Relaxed structures: Pb2ZnO2I2

In Pb2ZnO2I2, every I atom was replaced by Cl or Br. Each began in the structure of Pb2ZnO2I2, and the atoms and the lattice relaxed within its symmetry.

Pb2ZnO2I2 (C2/m), relaxed in BEEF-vdW (VASP):
{"group": "C2/m", "cell": {"a": 11.924, "b": 4.156, "c": 8.694, "beta": 120.48}, "sites": [["I", "4i", 0.0658, 0.5, 0.3215], ["O", "4i", 0.1754, 0, 0.0527], ["Pb", "4i", 0.1981, 0, 0.7941], ["Zn", "2a", 0, 0, 0]]}

Pb2ZnO2Cl2 (C2/m), relaxed in rVV10 (our DFT code):
{"group": "C2/m", "cell": {"a": 11.539, "b": 3.895, "c": 7.507, "beta": 121.33}, "sites": [["Cl", "4i", 0.0626, 0.5, 0.3067], ["O", "4i", 0.1807, 0, 0.0645], ["Pb", "4i", 0.1889, 0, 0.7506], ["Zn", "2a", 0, 0, 0]]}

Pb2ZnO2Cl2 (C2/m), relaxed in BEEF-vdW (VASP):
{"group": "C2/m", "cell": {"a": 11.61, "b": 3.937, "c": 7.686, "beta": 119.96}, "sites": [["Cl", "4i", 0.0563, 0.5, 0.2965], ["O", "4i", 0.18, 0, 0.0621], ["Pb", "4i", 0.194, 0, 0.7621], ["Zn", "2a", 0, 0, 0]]}

Pb2ZnO2Cl2 (C2/m), relaxed in LDA (CP2K):
{"group": "C2/m", "cell": {"a": 11.351, "b": 3.724, "c": 7.309, "beta": 122.07}, "sites": [["Cl", "4i", 0.0616, 0.5, 0.2902], ["O", "4i", 0.184, 0, 0.065], ["Pb", "4i", 0.1855, 0, 0.7515], ["Zn", "2a", 0, 0, 0]]}

Pb2ZnO2Br2 (C2/m), relaxed in rVV10 (our DFT code):
{"group": "C2/m", "cell": {"a": 11.698, "b": 3.963, "c": 7.87, "beta": 121.49}, "sites": [["Br", "4i", 0.0665, 0.5, 0.3188], ["O", "4i", 0.1784, 0, 0.0602], ["Pb", "4i", 0.1913, 0, 0.7638], ["Zn", "2a", 0, 0, 0]]}

Pb2ZnO2Br2 (C2/m), relaxed in BEEF-vdW (VASP):
{"group": "C2/m", "cell": {"a": 11.754, "b": 4.012, "c": 8.055, "beta": 120.27}, "sites": [["Br", "4i", 0.0606, 0.5, 0.31], ["O", "4i", 0.1779, 0, 0.0581], ["Pb", "4i", 0.1953, 0, 0.7739], ["Zn", "2a", 0, 0, 0]]}

Pb2ZnO2Br2 (C2/m), relaxed in LDA (CP2K):
{"group": "C2/m", "cell": {"a": 11.474, "b": 3.805, "c": 7.61, "beta": 121.98}, "sites": [["Br", "4i", 0.0656, 0.5, 0.3055], ["O", "4i", 0.1818, 0, 0.0611], ["Pb", "4i", 0.1886, 0, 0.7635], ["Zn", "2a", 0, 0, 0]]}

Pb2ZnO2Br2 (C2/m), held on the lattice of Pb2ZnO2I2, relaxed in r2SCAN+rVV10 (our DFT code):
{"group": "C2/m", "cell": {"a": 11.801, "b": 4.026, "c": 8.259, "beta": 121.63}, "sites": [["Br", "4i", 0.0579, 0.5, 0.2831], ["O", "4i", 0.1792, 0, 0.0561], ["Pb", "4i", 0.1954, 0, 0.7865], ["Zn", "2a", 0, 0, 0]]}

Pb2ZnO2Br2 (C2/m), held on the lattice of Pb2ZnO2I2, relaxed in rVV10 (our DFT code):
{"group": "C2/m", "cell": {"a": 11.923, "b": 4.098, "c": 8.41, "beta": 121.71}, "sites": [["Br", "4i", 0.0599, 0.5, 0.3011], ["O", "4i", 0.1771, 0, 0.0559], ["Pb", "4i", 0.1944, 0, 0.783], ["Zn", "2a", 0, 0, 0]]}

Pb2ZnO2Br2 (C2/m), held on the lattice of Pb2ZnO2I2, relaxed in BEEF-vdW (VASP):
{"group": "C2/m", "cell": {"a": 11.924, "b": 4.156, "c": 8.693, "beta": 120.46}, "sites": [["Br", "4i", 0.0531, 0.5, 0.2822], ["O", "4i", 0.1778, 0, 0.0545], ["Pb", "4i", 0.1981, 0, 0.7963], ["Zn", "2a", 0, 0, 0]]}

Pb2ZnO2Br2 (C2/m), held on the lattice of Pb2ZnO2I2, relaxed in LDA (CP2K):
{"group": "C2/m", "cell": {"a": 11.665, "b": 3.946, "c": 8.075, "beta": 121.78}, "sites": [["Br", "4i", 0.0582, 0.5, 0.2823], ["O", "4i", 0.1813, 0, 0.0576], ["Pb", "4i", 0.1934, 0, 0.7832], ["Zn", "2a", 0, 0, 0]]}
